Relaxed structures: Ge/GaAs0.0625P0.4375Sb0.5 on Ge(110)

Each layer is strained to the substrate's lattice, and an alloy is one quasirandom cell.

Bulk GaAs0.0625P0.4375Sb0.5, strained in its (110) plane (1 As, 16 Ga, 7 P and 8 Sb atoms), relaxed in r2SCAN+rVV10:
32
Lattice="7.9903 0 0 0 11.3 0 0 0 8.2907" pbc="T T T"
Ga 3.843 0.013 0.874
Ga 0.012 5.512 0.911
Ga 0.111 0.159 1.021
P 1.958 4.145 0.998
P 6.047 4.144 0.98
Ga 4 5.36 1.018
Sb 6.019 9.929 0.989
P 1.93 9.975 0.964
Ga 6.158 2.841 2.938
Ga 1.987 8.669 2.914
P 0.05 1.467 3.046
Ga 1.874 2.923 3.048
Sb 3.933 6.985 3.038
Sb 3.986 1.429 3.08
Sb 0.044 6.994 3.079
Ga 5.981 8.507 3.121
Ga 0.018 0.312 5.171
As 1.928 4.12 5.222
Sb 6.024 4.164 5.202
Ga 3.847 5.551 5.174
Sb 1.957 9.931 5.213
Sb 6.045 9.949 5.252
Ga 3.989 0.174 5.388
Ga 0.113 5.7 5.355
P 0.029 1.461 7.295
P 3.959 1.485 7.333
Ga 1.977 2.803 7.318
P 0.069 6.97 7.333
Sb 3.964 6.988 7.301
Ga 6.175 8.327 7.269
Ga 6.006 2.717 7.391
Ga 1.849 8.497 7.414

A superlattice of the two layers (2 As, 32 Ga, 64 Ge, 14 P and 16 Sb atoms), relaxed in r2SCAN:
128
Lattice="7.9903 0 0 0 11.3 0 0 0 32.5619" pbc="T T T"
Ge 3.994 0.025 0.962
Ge 0.002 0.078 0.961
Ge 1.987 4.224 0.971
Ge 6.015 4.22 0.988
Ge 0.008 5.664 1.008
Ge 1.972 9.945 0.969
Ge 6.022 9.931 0.965
Ge 4 5.577 1.129
Ge 4.004 1.478 2.96
Ge 7.989 1.485 2.983
Ge 1.993 2.882 3.004
Ge 6.005 2.895 3.027
Ge 0 7.149 2.967
Ge 4.001 7.142 3.005
Ge 2 8.562 2.991
Ge 5.996 8.571 2.996
Ge 0.003 0.051 4.977
Ge 3.998 0.066 4.969
Ge 2.004 4.31 4.993
Ge 5.991 4.314 5.013
Ge 0.004 5.722 4.966
Ge 3.996 5.734 5.005
Ge 2.005 9.946 5.007
Ge 5.992 9.948 5.007
Ge 0.004 1.483 6.976
Ge 3.996 1.487 6.97
Ge 1.999 2.9 6.993
Ge 5.996 2.898 7.007
Ge 0.005 7.124 6.975
Ge 3.995 7.127 7.006
Ge 2 8.542 7.012
Ge 5.996 8.535 6.996
Ge 0 0.077 8.987
Ge 3.998 0.072 8.969
Ge 1.997 4.294 9.008
Ge 5.997 4.298 9.016
Ge 0.003 5.714 8.977
Ge 3.996 5.708 8.994
Ge 1.997 9.963 9.008
Ge 5.997 9.964 8.976
Ge 4.001 1.466 10.979
Ge 7.986 1.464 11.011
Ge 1.999 2.869 11.008
Ge 5.993 2.889 11.025
Ge 4 7.141 10.969
Ge 7.987 7.139 10.964
Ge 1.998 8.548 11.01
Ge 5.994 8.559 10.97
Ge 0 0.063 13.03
Ge 3.995 0.078 12.993
Ge 2.001 4.321 12.979
Ge 5.987 4.32 13.021
Ge 0.01 5.722 12.95
Ge 3.983 5.738 12.957
Ge 5.988 9.946 12.983
Ge 2.002 9.955 13.026
Ge 5.998 8.397 14.876
Ge 0.025 1.461 15.048
Ge 3.967 1.464 15.009
Ge 5.997 2.839 14.994
Ge 1.991 2.889 14.97
Ge 0.017 7.038 14.995
Ge 3.974 7.036 15.014
Ge 1.985 8.502 15.015
P 6.017 4.152 16.947
Ga 0.001 5.5 16.881
Ga 3.996 5.455 16.871
Ga 3.837 11.274 16.912
P 1.976 4.161 16.973
P 1.959 9.886 16.954
Sb 6.007 9.883 17.002
Ga 0.132 0.093 17.061
Ga 6.14 2.78 18.887
Ga 1.989 8.576 18.899
Ga 1.878 2.879 19.017
Sb 3.933 6.907 19.019
P 0.049 1.415 19.054
Sb 3.975 1.376 19.101
Sb 0.052 6.903 19.093
Ga 5.987 8.404 19.104
Ga 0.017 0.266 21.169
As 1.924 4.052 21.207
Sb 6.027 4.091 21.167
Ga 3.849 5.471 21.153
Sb 1.95 9.876 21.177
Sb 6.05 9.89 21.216
Ga 3.988 0.106 21.391
Ga 0.11 5.627 21.365
Ga 6.171 8.273 23.243
P 0.026 1.397 23.287
P 3.959 1.411 23.334
Ga 1.98 2.731 23.299
P 0.062 6.911 23.327
Sb 3.964 6.929 23.27
Ga 6.001 2.651 23.359
Ga 1.848 8.433 23.367
P 6.04 4.088 25.229
Ga 0.009 5.451 25.191
P 1.93 9.901 25.214
Ga 3.843 11.242 25.168
Ga 0.111 0.083 25.287
P 1.96 4.091 25.255
Ga 3.998 5.31 25.288
Sb 6.018 9.854 25.273
Ga 6.152 2.772 27.171
Ga 1.987 8.594 27.156
P 0.05 1.411 27.29
Ga 1.869 2.874 27.299
Sb 3.93 6.909 27.332
Sb 3.976 1.373 27.362
Sb 0.049 6.917 27.369
Ga 5.982 8.424 27.407
Ga 0.011 0.252 29.402
Sb 6.032 4.076 29.436
Sb 1.947 9.87 29.433
As 1.917 4.048 29.484
Ga 3.86 5.453 29.47
Sb 6.053 9.887 29.522
Ga 3.99 0.087 29.657
Ga 0.094 5.63 29.657
P 0.009 1.401 31.53
Sb 3.988 7.005 31.533
P 3.984 1.404 31.605
Ga 1.988 2.746 31.586
Ga 5.998 2.692 31.649
P 0.03 6.977 31.605
Ga 1.848 8.458 31.631
Ga 6.165 8.413 31.653
